Relaxed structures from a DFT study of randomly placed interstitial O atoms in RhSi (Pnma); 3.0 per 100 lattice sites

They can include metastable forms, forms that only their symmetry keeps from distorting, and reference structures, such as a clean host or a free molecule. Many lattices were held, and may come from another functional. Learned potentials proposed many of the starting structures, and made any amorphous part.

A periodic cell (6 O, 100 Rh and 100 Si atoms), relaxed in PBEsol with the lattice free:
206
Lattice="-5.5422 12.4822 0.042 -11.0692 -6.2555 -6.3931 -5.576 -3.0927 12.823" pbc="T T T"
Si -14.903 2.278 -6.018
Rh -11.073 -5.428 -5.118
Rh -10.992 -2.313 -5.079
Rh -13.847 0.728 -4.476
Rh -13.841 3.776 -4.475
Rh -13.843 6.829 -4.521
Rh -13.758 -2.312 -4.135
Si -12.117 8.533 -3.685
Si -12.044 -3.893 -3.507
Si -12.046 -0.795 -3.466
Si -12.117 2.27 -3.515
Si -12.138 5.306 -3.5
Si -10.097 -5.593 -2.911
Si -15.646 3.863 -2.877
Si -15.621 0.777 -2.789
Si -10.045 0.799 -2.777
Si -10.04 3.856 -2.827
Si -10.099 6.909 -2.767
Si -9.939 -2.385 -2.718
Rh -8.337 -4.265 -2.161
Rh -13.889 2.318 -1.878
Rh -8.312 2.421 -1.869
Rh -13.902 5.298 -1.91
Rh -8.33 5.377 -1.852
Rh -8.365 8.521 -1.873
Rh -13.829 -3.993 -1.799
Rh -13.834 -0.679 -1.824
Rh -8.308 -0.58 -1.816
Rh -11.074 -4.041 -1.285
Rh -11.102 2.349 -1.256
Rh -16.675 2.407 -1.323
Rh -5.529 2.448 -1.262
Rh -11.119 5.337 -1.253
Rh -16.702 5.397 -1.331
Rh -5.544 5.464 -1.276
Rh -11.132 8.41 -1.341
Rh -11.049 -0.775 -1.24
Rh -5.555 -0.721 -1.214
O -8.317 -3.321 -0.388
Si -12.776 -2.336 -0.371
Si -1.761 0.801 -0.378
Si -12.854 6.868 -0.383
Si -7.309 6.991 -0.353
Si -12.846 -5.517 -0.261
Si -12.789 0.803 -0.303
Si -7.256 0.918 -0.303
Si -12.857 3.835 -0.315
Si -18.411 3.877 -0.26
Si -7.247 3.929 -0.284
Si -7.366 10.071 -0.328
O -13.875 -7.063 -0.183
Si -7.277 -2.028 -0.179
O -2.765 3.967 0.218
Si -3.771 2.42 0.293
Si -14.967 5.367 0.335
Si -3.812 5.478 0.343
Si -14.835 -3.852 0.429
Si -14.848 -0.746 0.376
Si -14.918 2.329 0.353
Si -9.339 2.395 0.372
Si -9.353 5.423 0.382
Si -9.43 8.542 0.375
Si -3.755 -0.763 0.466
Si -9.343 -0.67 0.47
Si -9.469 -3.849 0.759
Rh -16.604 0.79 1.014
Rh -11.114 -5.606 1.314
Rh -11.061 -2.2 1.343
Rh -5.536 -2.249 1.347
Rh -11.05 0.86 1.343
Rh -5.499 0.929 1.331
Rh -11.085 3.856 1.323
Rh -11.1 6.946 1.267
Rh -5.546 6.968 1.318
Rh -5.562 10.045 1.275
Rh -16.605 -2.229 1.362
Rh -16.667 3.814 1.372
Rh -5.491 3.938 1.381
Rh -2.756 0.967 1.843
Rh -13.89 6.843 1.835
Rh -13.822 -2.238 1.933
Rh -8.283 0.954 1.94
Rh -13.888 3.82 1.902
Rh -8.303 3.918 1.946
Rh -8.318 6.968 1.913
Rh -8.342 9.998 1.919
Rh -13.812 0.816 1.989
Rh -13.876 -5.23 2.117
Rh -8.278 -2.085 2.148
Rh -19.401 3.596 2.103
Si -12.166 8.555 2.711
Si -6.621 11.681 2.667
Si -12.067 -3.837 2.844
Si -12.125 5.42 2.79
Si -6.604 8.539 2.842
Si -17.691 -0.771 2.94
Si -12.089 -0.719 2.907
Si -6.519 -0.61 2.856
Si -12.139 2.37 2.9
Si -6.566 2.417 2.918
Si -17.829 5.418 2.853
Si -6.572 5.46 2.882
O -16.665 0.754 3.036
Si -17.658 2.286 3.005
Si -10.145 -5.556 3.534
Si -4.478 0.898 3.543
Si -10.077 6.982 3.519
Si -4.564 -2.337 3.598
Si -15.568 -2.247 3.569
Si -10.103 0.88 3.613
Si -15.673 3.885 3.608
Si -10.073 3.904 3.577
Si -10.02 -2.301 3.696
Si -4.483 3.917 3.705
Si -15.633 -5.407 3.763
Rh -2.832 -0.743 4.148
Si -15.245 0.808 4.06
Rh -8.317 -4.147 4.327
Rh -13.926 5.437 4.285
Rh -8.326 -0.444 4.443
Rh -13.916 -7.05 4.543
Rh -8.353 5.43 4.493
Rh -8.364 8.62 4.534
Rh -13.845 -3.847 4.607
Rh -13.826 -0.927 4.567
Rh -19.43 2.167 4.578
Rh -8.341 2.438 4.564
Rh -13.846 2.573 4.598
Rh -16.606 -7.216 5.121
Rh -11.06 -3.939 5.102
Rh -5.552 -0.572 5.119
Rh -11.149 5.443 5.071
Rh -5.565 5.433 5.115
Rh -11.112 8.426 5.086
Rh -16.619 -3.65 5.161
Rh -11.091 -0.753 5.173
Rh -11.117 2.426 5.162
Rh -5.548 2.393 5.177
Rh -16.716 5.416 5.193
Si -7.069 -2.308 5.348
Rh -16.629 -0.796 5.294
Rh -16.625 2.394 5.292
Si -7.345 7.019 5.947
Si -12.833 0.804 6.031
Si -12.851 -5.465 6.069
Si -18.402 -2.326 6.125
Si -18.35 0.736 6.135
Si -7.272 0.856 6.105
Si -18.444 3.844 6.086
Si -7.289 3.947 6.088
Si -12.851 7.044 6.097
Si -12.754 -2.377 6.154
Si -12.838 3.988 6.197
O -13.874 5.528 6.335
O -8.347 -2.353 6.535
Si -9.352 -3.882 6.727
Si -9.41 5.48 6.733
Si -14.876 -3.854 6.831
Si -14.85 -0.807 6.846
Si -9.327 -0.747 6.755
Si -20.488 2.264 6.817
Si -9.355 2.394 6.833
Si -9.389 8.535 6.773
Si -14.859 -7 6.885
Si -14.843 2.342 6.868
Si -15.343 5.468 7.286
Si -4.007 -0.784 7.479
Rh -5.548 -2.53 7.715
Rh -11.068 0.817 7.741
Rh -11.097 3.959 7.747
Rh -11.159 6.982 7.742
Rh -11.117 -5.201 7.766
Rh -16.633 -2.366 7.804
Rh -11.044 -2.248 7.817
Rh -16.61 0.688 7.783
Rh -5.544 0.961 7.781
Rh -16.667 3.677 7.799
Rh -13.838 0.753 8.346
Rh -8.294 0.798 8.303
Rh -8.322 4.014 8.3
Rh -8.336 6.949 8.277
Rh -13.825 -5.313 8.411
Rh -13.847 -2.294 8.397
Rh -13.883 3.795 8.51
Rh -13.934 7.171 8.478
Rh -8.285 -2.39 8.568
Si -6.521 -0.789 9.174
Si -12.111 -0.71 9.302
Si -12.117 2.334 9.288
Si -6.574 2.458 9.256
Si -12.228 5.47 9.287
Si -12.142 -3.786 9.38
Si -12.167 8.53 9.377
Si -4.531 -2.475 10.014
Si -10.013 0.848 9.991
Si -10.107 3.95 9.979
Si -10.093 6.97 9.981
Si -10.161 -5.448 10.109
Si -10.082 -2.288 10.103
Rh -8.3 -0.77 10.8
Rh -8.335 2.516 10.796
Rh -8.367 5.471 10.943
Rh -8.384 -3.879 11.022
Rh -11.161 5.437 11.541
Rh -11.158 8.474 11.568
Si -6.914 0.821 12.029

A periodic cell (6 O, 100 Rh and 100 Si atoms), relaxed in PBEsol with the lattice free:
206
Lattice="11.0902 -0.0039 6.4319 5.5264 0.0259 -12.8314 0.0103 15.5955 -0.0279" pbc="T T T"
Rh 5.494 0.589 -11.77
Rh 5.522 4.143 -11.67
Si 7.2 11.686 -11.745
Rh 5.529 13.276 -11.571
Rh 5.535 7.112 -11.526
Rh 5.543 10.046 -11.521
Rh 8.309 0.819 -10.955
Rh 8.278 3.725 -11.018
Rh 8.286 7.123 -11.036
Rh 8.297 13.538 -10.786
Rh 8.303 9.9 -10.713
Si 4.503 5.514 -9.976
Si 4.547 11.7 -10.013
Si 9.94 11.687 -10.036
Si 4.523 14.845 -10.042
Si 10.097 14.878 -9.984
Si 10.024 2.389 -9.928
Si 10.081 8.517 -9.947
Si 4.463 8.594 -9.912
O 5.565 2.279 -9.46
Si 6.59 0.792 -9.37
Si 6.53 3.869 -9.403
O 10.957 5.485 -9.409
Si 6.559 7.027 -9.321
Si 6.548 13.337 -9.204
Si 6.542 10.053 -9.126
Rh 8.188 5.42 -8.823
Rh 8.246 11.704 -8.385
Rh 8.307 14.986 -8.321
Rh 8.293 2.496 -8.227
Rh 8.327 8.366 -8.243
Rh 5.506 11.744 -7.768
Rh 11.009 11.67 -7.79
Rh 11.071 14.831 -7.765
Rh 5.539 14.969 -7.79
Rh 11.08 2.539 -7.7
Rh 5.524 5.383 -7.744
Rh 5.55 8.437 -7.691
Rh 11.074 8.471 -7.734
Rh 5.507 2.418 -7.432
Rh 11.109 5.492 -7.311
Si 14.806 0.758 -6.951
Si 3.769 10.103 -6.901
Si 9.298 10.104 -6.903
Si 3.8 13.347 -6.862
Si 9.316 13.291 -6.905
Si 3.779 0.819 -6.752
Si 9.384 0.874 -6.802
Si 14.856 4.051 -6.782
O 8.219 5.435 -6.752
Si 14.915 10.132 -6.791
Si 14.892 13.193 -6.841
Si 3.801 3.897 -6.702
Si 3.827 6.928 -6.728
Si 14.89 7.101 -6.748
Si 9.348 3.967 -6.605
Si 9.335 6.944 -6.613
Si 7.269 11.729 -6.144
Si 12.816 11.722 -6.139
Si 12.833 14.769 -6.149
Si 7.314 14.862 -6.127
Si 7.312 2.348 -5.963
Si 12.866 2.395 -5.988
Si 7.299 8.572 -6.034
Si 12.801 8.636 -6.041
Si 12.864 5.568 -5.912
Si 7.155 5.434 -5.355
Rh 11.098 10.271 -5.323
Rh 11.128 0.808 -5.155
Rh 5.558 10.174 -5.217
Rh 5.567 13.329 -5.221
Rh 11.103 13.297 -5.227
Rh 5.551 0.71 -5.097
Rh 5.548 7.114 -5.068
Rh 5.533 3.78 -4.997
Rh 11.094 3.831 -4.988
Rh 11.066 7.122 -4.973
Rh 13.852 0.624 -4.567
Rh 2.791 10.131 -4.612
Rh 8.327 10.251 -4.557
Rh 8.335 13.25 -4.64
Rh 13.878 13.215 -4.575
Rh 2.78 13.346 -4.631
Rh 2.752 0.748 -4.508
Rh 8.348 0.766 -4.534
Rh 2.777 3.83 -4.465
Rh 2.808 7 -4.468
Rh 13.903 10.212 -4.53
Rh 13.859 4.056 -4.438
Rh 13.848 7.142 -4.444
Rh 8.309 3.675 -4.275
Rh 8.284 7.213 -4.325
Si 15.386 2.333 -4.22
Si 4.527 11.742 -3.764
Si 9.98 8.749 -3.694
Si 10.038 11.798 -3.658
Si 10.098 14.836 -3.712
Si 4.543 5.448 -3.574
Si 9.992 5.456 -3.561
Si 4.515 8.673 -3.592
Si 4.489 14.793 -3.6
Si 4.482 2.228 -3.526
Si 10.087 2.264 -3.499
Si 12.157 10.611 -3.059
Si 6.601 13.241 -2.972
Si 6.585 0.705 -2.89
Si 12.167 0.835 -2.861
Si 6.605 10.209 -2.915
Si 12.156 13.414 -2.919
Si 12.098 3.858 -2.789
Si 12.113 6.873 -2.774
Si 6.518 3.792 -2.687
Si 6.516 7.081 -2.71
O 11.238 9.281 -2.689
Rh 2.745 11.784 -2.265
Rh 8.292 14.756 -2.234
Rh 13.879 14.909 -1.964
Rh 2.711 2.162 -1.925
Rh 13.831 2.371 -1.876
Rh 8.254 5.429 -1.876
Rh 13.845 5.376 -1.851
Rh 2.783 5.451 -1.923
Rh 8.318 8.623 -1.865
Rh 2.764 8.742 -1.933
Rh 8.351 11.747 -1.929
Rh 13.86 11.777 -1.943
Rh 2.725 14.732 -1.933
Rh 8.3 2.174 -1.808
Rh 13.855 8.349 -1.789
Rh 5.514 8.791 -1.362
Rh 5.535 11.786 -1.417
Rh 11.087 11.974 -1.357
Rh 5.498 14.737 -1.403
Rh 11.064 14.925 -1.39
Rh 5.512 2.102 -1.307
Rh 11.047 2.302 -1.25
Rh 5.503 5.438 -1.28
Rh 11.053 5.329 -1.23
Rh 11.064 8.205 -1.035
Si 3.748 3.772 -0.5
Si 3.783 7.102 -0.521
Si 3.797 0.688 -0.354
Si 9.46 10.154 -0.438
Si 9.299 3.866 -0.343
Si 9.275 6.912 -0.31
Si 3.823 10.16 -0.281
Si 3.821 13.234 -0.343
Si 9.33 13.259 -0.304
Si 9.347 0.74 -0.234
O 2.804 11.645 -0.225
O 8.335 14.818 -0.191
Si 1.645 2.25 0.323
Si 1.804 5.469 0.319
Si 1.738 8.63 0.288
Si 7.331 8.628 0.304
Si 7.279 11.642 0.294
Si 12.86 11.724 0.297
Si 1.739 14.735 0.276
Si 12.794 14.849 0.293
Si 7.31 2.265 0.373
Si 12.806 2.329 0.399
Si 12.835 5.413 0.44
Si 7.153 5.452 0.431
Si 12.838 8.513 0.451
Rh 5.521 3.633 1.102
Rh 5.531 7.282 1.08
Si 7.227 14.799 1.142
Rh 11.131 10.225 1.223
Rh 5.541 0.795 1.344
Rh 11.071 0.771 1.34
Rh 11.091 3.882 1.341
Rh 5.563 10.167 1.304
Rh 5.544 13.142 1.276
Rh 11.088 13.26 1.264
Rh 11.104 6.886 1.366
Rh 8.304 3.968 1.927
Rh 8.304 7.001 1.906
Rh 8.352 10.055 1.892
Si 4.365 5.436 2.042
Rh 8.305 12.934 2.026
Rh 8.307 1.051 2.161
Si 10.087 8.569 2.779
Si 9.964 14.776 2.752
Si 10.092 2.408 2.915
Si 10.054 5.448 2.908
Si 10.086 11.621 2.854
Si 6.557 3.993 3.532
Si 6.559 6.947 3.521
Si 12.135 10.145 3.483
Si 12.099 13.244 3.457
Si 12.041 0.711 3.605
Si 12.13 3.904 3.648
Si 12.138 7.038 3.582
Si 6.56 10.074 3.566
Si 6.509 13.158 3.585
Si 6.572 0.863 3.741
Rh 8.273 14.661 4.428
Rh 8.306 5.566 4.54
Rh 8.309 8.566 4.511
Rh 8.278 11.565 4.509
Rh 8.298 2.517 4.596
Rh 11.076 11.663 5.039
Rh 11.041 14.658 5.026
Rh 11.038 2.345 5.129
Rh 11.105 5.554 5.119
Rh 11.093 8.628 5.077

A periodic cell (6 O, 100 Rh and 100 Si atoms), relaxed in PBEsol with the lattice free:
206
Lattice="5.5572 -9.2903 -6.4244 -11.1103 -9.3034 0.023 -5.5377 6.2132 -12.8608" pbc="T T T"
Si -9.336 -10.079 -18.868
Rh -5.501 -5.424 -18.001
Rh -11.091 -11.617 -17.943
Rh -5.512 -8.395 -17.929
Rh -8.319 -8.454 -17.375
Rh -2.748 -5.461 -17.42
Rh -2.742 -2.343 -17.369
Si -6.555 -10.063 -16.563
Si -12.14 -10.075 -16.4
Si -6.567 -6.944 -16.411
Si -6.562 -3.9 -16.435
Si -1.016 -3.883 -16.446
Si -4.489 -2.356 -15.753
Si -10.092 -11.645 -15.705
Si -10.077 -8.53 -15.699
Si -10.071 -5.446 -15.691
Si -4.483 -5.409 -15.741
Si -4.535 -8.518 -15.601
Si -4.543 0.793 -15.641
Rh -8.358 -10.119 -15.058
Rh -8.288 -0.907 -14.917
Rh -8.337 -7.002 -14.751
Rh -8.349 -3.865 -14.783
Rh -2.766 -3.872 -14.78
Rh -2.782 -0.778 -14.774
Rh -8.362 -13.163 -14.725
Rh -13.897 -6.944 -14.745
Rh -2.767 -6.88 -14.736
Rh -5.579 -10.121 -14.201
Rh -11.114 -6.968 -14.152
Rh 0.002 -6.961 -14.173
Rh -5.56 -6.911 -14.219
Rh -11.115 -3.856 -14.169
Rh -5.549 -3.872 -14.219
Rh -0.005 -3.881 -14.159
Rh -5.503 -0.937 -14.155
Rh -5.528 2.551 -14.184
Rh -11.12 -10.08 -14.139
Rh -11.159 -0.818 -13.814
Si -6.961 0.797 -13.758
Si -7.312 -5.392 -13.306
Si -7.328 -11.615 -13.193
Si -12.83 -8.515 -13.225
Si -7.281 -8.514 -13.231
Si -1.762 -8.483 -13.232
Si -12.845 -5.418 -13.202
Si -1.718 -5.39 -13.186
Si -12.86 -2.373 -13.157
Si -7.284 -2.307 -13.244
Si -1.708 -2.305 -13.241
O -8.316 -10.013 -13.018
O -8.343 0.784 -12.697
Si -9.346 2.339 -12.602
Si -9.364 -13.246 -12.482
Si -3.854 -10.026 -12.484
Si 1.747 -6.98 -12.512
Si -9.36 -6.895 -12.531
Si -3.784 -6.913 -12.532
Si -14.928 -3.903 -12.485
Si -9.352 -3.834 -12.536
Si -3.777 -3.824 -12.531
Si -3.759 -0.746 -12.492
Si -3.796 2.335 -12.506
Si -9.38 -0.721 -12.398
Si -9.563 -10.045 -11.81
Rh -5.496 -5.346 -11.824
Rh -5.611 -11.468 -11.635
Rh -5.58 -8.303 -11.641
Rh -5.513 -2.302 -11.552
Rh -5.493 0.782 -11.595
Rh -5.542 3.871 -11.567
Rh 0 -8.495 -11.544
Rh -11.09 -8.326 -11.53
Rh 0.035 -5.491 -11.543
Rh -11.093 -5.377 -11.541
Rh 0.015 -2.484 -11.542
Rh -11.09 -2.441 -11.512
Rh -2.741 -5.402 -10.951
Rh -8.278 -5.319 -11.041
Rh -13.88 -2.418 -10.955
Rh -2.731 -2.309 -10.974
Rh -8.298 -2.249 -11.023
Rh -2.714 0.824 -10.959
Rh -8.308 -14.826 -10.907
Rh -2.799 -8.471 -10.939
Rh -13.874 -5.435 -10.921
Rh -8.361 -11.919 -10.779
Rh -2.798 -11.457 -10.772
Rh -8.361 -8.144 -10.758
Rh -8.283 0.795 -10.643
Si -7.102 -10.007 -10.341
Si -0.98 -0.746 -10.078
Si -6.529 -13.226 -10.008
Si -1.073 -6.964 -9.975
Si -12.157 -3.893 -9.954
Si -1.038 -3.934 -9.981
Si -6.522 -3.83 -10.049
Si -6.569 -0.745 -9.997
Si -6.56 2.345 -10.004
Si -6.602 -16.328 -9.901
Si -1.056 -9.986 -9.937
Si -12.128 -6.894 -9.942
Si -6.536 -6.917 -9.864
O -5.534 -5.415 -9.78
O -5.553 -9.963 -9.532
Si -4.503 -8.507 -9.301
Si 1.02 -8.499 -9.273
Si 1.029 -5.456 -9.259
Si -10.017 -5.397 -9.302
Si -10.078 -2.321 -9.311
Si -4.457 -2.202 -9.327
Si -4.479 0.833 -9.33
Si -4.527 3.886 -9.295
Si -4.508 -14.795 -9.183
Si -10.123 -11.695 -9.182
Si -4.512 -11.657 -9.209
Si -10.09 -8.443 -9.179
Rh -8.343 -3.821 -8.654
Si -4.336 -5.376 -8.513
Rh -2.754 -0.665 -8.373
Rh -8.337 -13.286 -8.261
Rh -2.77 -13.208 -8.288
Rh -8.397 -10.148 -8.306
Rh 2.768 -9.996 -8.335
Rh -2.792 -7.112 -8.279
Rh 2.733 -6.995 -8.305
Rh -2.744 -3.689 -8.339
Rh -8.319 -0.839 -8.279
Rh -2.772 2.381 -8.34
Rh -2.8 -10.086 -8.242
Rh -8.269 -6.845 -8.212
Rh -5.548 -0.637 -7.764
Rh -5.605 -16.281 -7.652
Rh -5.566 -13.218 -7.723
Rh -0.002 -10.05 -7.709
Rh -11.118 -10.032 -7.733
Rh -0.039 -6.994 -7.699
Rh -11.072 -6.879 -7.688
Rh -11.152 -3.888 -7.707
Rh -0.017 -3.931 -7.7
Rh -5.509 -3.481 -7.655
Rh -5.608 -10.249 -7.516
Rh -5.517 -7.248 -7.548
Si -7.141 -5.268 -6.923
Si -1.707 -11.658 -6.786
Si -7.358 -8.615 -6.797
Si -1.781 -5.42 -6.818
Si -1.705 -2.213 -6.801
Si -1.694 0.84 -6.805
Si -7.326 -14.769 -6.713
Si -1.735 -14.729 -6.738
Si -7.331 -11.714 -6.748
Si -1.747 -8.561 -6.72
Si 3.796 -8.511 -6.749
Si -12.843 -5.423 -6.745
Si -7.298 -2.229 -6.663
O -8.263 -3.8 -6.605
Si -3.804 -13.196 -6.06
Si -9.381 -10.095 -6.06
Si 1.759 -10.077 -6.065
Si -3.8 -0.685 -6.114
Si -3.769 -10.184 -6.021
Si 1.713 -6.983 -6.019
Si -9.286 -6.944 -5.988
Si 1.726 -3.907 -6.035
Si -3.71 -3.698 -6.049
Si -3.837 -7.012 -5.886
Si -9.696 -3.87 -5.64
Rh -5.506 -5.108 -5.324
Rh -5.547 -8.837 -5.151
Rh 0.029 -2.252 -5.154
Rh -5.557 -14.734 -5.088
Rh -5.538 -11.748 -5.075
Rh 0.024 -8.586 -5.125
Rh -11.075 -8.535 -5.097
Rh -11.109 -5.616 -5.071
Rh -0.012 -5.411 -5.102
Rh -5.536 -2.171 -5.079
Rh -2.746 -11.675 -4.474
Rh -8.318 -11.648 -4.503
Rh -8.306 -8.634 -4.501
Rh -2.759 -8.643 -4.509
Rh -2.762 -5.35 -4.548
Rh 2.764 -5.437 -4.479
Rh -2.74 -2.144 -4.54
Rh -2.763 0.808 -4.519
Si -6.63 -6.951 -4.322
Rh -8.337 -5.386 -4.343
Si -1.015 -7.004 -3.636
Si -6.609 -3.824 -3.591
Si -0.997 -3.801 -3.647
Si -1.017 -0.72 -3.564
Si -6.614 -13.218 -3.532
Si -6.593 -10.148 -3.518
O -5.525 -6.863 -2.993
Si -4.552 -8.512 -2.902
Si -4.45 -5.399 -2.909
Si -4.532 -2.25 -2.864
Si 1.049 -2.24 -2.897
Si -10.038 -8.5 -2.819
Rh -2.763 -3.694 -2.075
Rh -8.348 -10.077 -1.89
Rh -8.372 -7.037 -1.807
Rh -5.538 -3.9 -1.366
Rh -0.016 -0.697 -1.309
Si -1.759 -2.293 -0.385

A periodic cell (100 Rh and 100 Si atoms), relaxed in PBEsol with the lattice free:
200
Lattice="-5.5395 12.2617 -0.0009 -11.0784 -6.13 -6.3671 -5.5388 -3.066 12.7344" pbc="T T T"
Si -14.871 2.3 -6.009
Rh -11.061 -5.364 -5.083
Rh -11.06 -2.298 -5.082
Rh -13.83 -2.299 -4.469
Rh -13.83 0.767 -4.469
Rh -13.83 3.833 -4.469
Rh -13.831 6.897 -4.469
Si -12.101 -3.831 -3.542
Si -12.101 -0.765 -3.543
Si -12.102 2.3 -3.542
Si -17.641 5.365 -3.543
Si -12.102 5.365 -3.543
Si -12.102 8.431 -3.543
Si -10.056 -5.365 -2.824
Si -10.056 -2.299 -2.825
Si -15.594 0.767 -2.825
Si -10.055 0.767 -2.825
Si -15.595 3.832 -2.826
Si -10.055 3.832 -2.825
Si -10.056 6.898 -2.825
Rh -13.866 -3.832 -1.899
Rh -8.327 -3.832 -1.899
Rh -13.865 -0.766 -1.9
Rh -8.327 -0.766 -1.899
Rh -13.866 2.3 -1.899
Rh -8.326 2.3 -1.9
Rh -13.866 5.364 -1.899
Rh -8.327 5.365 -1.899
Rh -8.327 8.429 -1.899
Rh -11.096 -3.831 -1.284
Rh -11.096 -0.766 -1.285
Rh -5.557 -0.766 -1.285
Rh -16.636 2.299 -1.286
Rh -11.096 2.299 -1.285
Rh -5.557 2.299 -1.285
Rh -16.636 5.365 -1.285
Rh -11.097 5.364 -1.286
Rh -5.557 5.364 -1.285
Rh -11.097 8.43 -1.285
Si -12.825 -5.364 -0.359
Si -12.825 -2.298 -0.359
Si -7.286 -2.299 -0.359
Si -12.825 0.767 -0.359
Si -7.285 0.767 -0.359
Si -1.747 0.767 -0.359
Si -18.365 3.832 -0.359
Si -12.825 3.832 -0.359
Si -7.285 3.832 -0.36
Si -12.825 6.897 -0.36
Si -7.286 6.898 -0.359
Si -7.286 9.963 -0.36
Si -14.871 -3.832 0.359
Si -9.332 -3.832 0.359
Si -14.871 -0.766 0.359
Si -9.332 -0.766 0.359
Si -3.793 -0.766 0.359
Si -14.871 2.299 0.358
Si -9.332 2.3 0.359
Si -3.793 2.299 0.358
Si -14.871 5.364 0.358
Si -9.332 5.364 0.358
Si -3.793 5.365 0.359
Si -9.332 8.43 0.358
Rh -11.06 -5.365 1.284
Rh -16.6 -2.298 1.285
Rh -11.06 -2.299 1.285
Rh -5.521 -2.3 1.284
Rh -16.6 0.767 1.285
Rh -11.061 0.767 1.285
Rh -5.521 0.767 1.285
Rh -16.6 3.832 1.284
Rh -11.061 3.832 1.284
Rh -5.521 3.832 1.285
Rh -11.061 6.897 1.284
Rh -5.522 6.897 1.284
Rh -5.522 9.962 1.284
Rh -13.83 -5.364 1.898
Rh -13.83 -2.299 1.898
Rh -8.291 -2.299 1.898
Rh -13.83 0.767 1.899
Rh -8.29 0.766 1.898
Rh -2.752 0.767 1.898
Rh -19.369 3.832 1.898
Rh -13.83 3.832 1.898
Rh -8.291 3.832 1.899
Rh -13.83 6.897 1.898
Rh -8.291 6.897 1.898
Rh -8.291 9.962 1.898
Si -12.101 -3.832 2.825
Si -17.641 -0.765 2.825
Si -12.101 -0.766 2.824
Si -6.562 -0.766 2.825
Si -17.641 2.3 2.825
Si -12.101 2.3 2.825
Si -6.562 2.3 2.825
Si -17.641 5.365 2.824
Si -12.101 5.365 2.825
Si -6.562 5.365 2.825
Si -12.102 8.43 2.824
Si -6.562 8.43 2.824
Si -15.595 -5.365 3.542
Si -10.055 -5.365 3.543
Si -15.594 -2.299 3.542
Si -10.056 -2.299 3.542
Si -4.516 -2.3 3.542
Si -15.594 0.767 3.542
Si -10.055 0.766 3.542
Si -4.516 0.766 3.542
Si -15.595 3.832 3.542
Si -10.055 3.832 3.542
Si -4.516 3.832 3.542
Si -10.056 6.897 3.542
Rh -13.866 -6.897 4.468
Rh -13.866 -3.832 4.468
Rh -8.327 -3.832 4.468
Rh -13.865 -0.766 4.467
Rh -8.327 -0.767 4.468
Rh -2.788 -0.767 4.468
Rh -19.405 2.299 4.468
Rh -13.866 2.3 4.468
Rh -8.326 2.299 4.468
Rh -13.866 5.364 4.468
Rh -8.327 5.365 4.468
Rh -8.327 8.429 4.468
Rh -16.635 -6.897 5.083
Rh -16.635 -3.832 5.082
Rh -11.096 -3.832 5.083
Rh -16.635 -0.766 5.082
Rh -11.096 -0.766 5.082
Rh -5.557 -0.767 5.082
Rh -16.636 2.299 5.082
Rh -11.096 2.299 5.082
Rh -5.557 2.299 5.083
Rh -16.636 5.364 5.082
Rh -11.097 5.364 5.082
Rh -5.557 5.365 5.082
Rh -11.097 8.429 5.082
Si -12.825 -5.364 6.008
Si -18.364 -2.299 6.008
Si -12.825 -2.299 6.008
Si -7.286 -2.299 6.008
Si -18.364 0.767 6.008
Si -12.824 0.767 6.008
Si -7.285 0.766 6.008
Si -18.364 3.832 6.008
Si -12.825 3.832 6.009
Si -7.285 3.832 6.008
Si -12.825 6.897 6.008
Si -7.286 6.897 6.008
Si -14.871 -6.897 6.726
Si -14.871 -3.832 6.726
Si -9.332 -3.832 6.726
Si -14.871 -0.766 6.726
Si -9.332 -0.767 6.725
Si -3.793 -0.767 6.726
Si -20.41 2.299 6.726
Si -14.871 2.299 6.726
Si -9.332 2.299 6.726
Si -14.871 5.364 6.726
Si -9.332 5.364 6.726
Si -9.332 8.429 6.725
Rh -11.06 -5.365 7.651
Rh -16.6 -2.299 7.652
Rh -11.06 -2.299 7.652
Rh -5.521 -2.3 7.651
Rh -16.6 0.767 7.651
Rh -11.06 0.767 7.652
Rh -5.521 0.766 7.652
Rh -16.6 3.832 7.651
Rh -11.061 3.832 7.652
Rh -11.061 6.897 7.651
Rh -13.83 -5.364 8.266
Rh -13.83 -2.3 8.265
Rh -8.291 -2.299 8.265
Rh -13.83 0.766 8.266
Rh -8.29 0.765 8.265
Rh -13.83 3.832 8.265
Rh -8.291 3.832 8.266
Rh -13.83 6.897 8.265
Rh -8.291 6.897 8.265
Si -12.101 -3.832 9.192
Si -12.101 -0.766 9.191
Si -6.562 -0.767 9.192
Si -12.101 2.299 9.192
Si -6.562 2.299 9.191
Si -12.101 5.365 9.192
Si -12.102 8.43 9.191
Si -10.055 -5.365 9.91
Si -10.056 -2.3 9.909
Si -4.516 -2.3 9.91
Si -10.055 0.766 9.909
Si -10.055 3.831 9.91
Si -10.056 6.897 9.909
Rh -8.327 -3.832 10.835
Rh -8.326 -0.767 10.835
Rh -8.326 2.298 10.835
Rh -8.327 5.365 10.835
Rh -11.097 5.364 11.449
Rh -11.097 8.43 11.45
Si -7.285 0.766 12.375
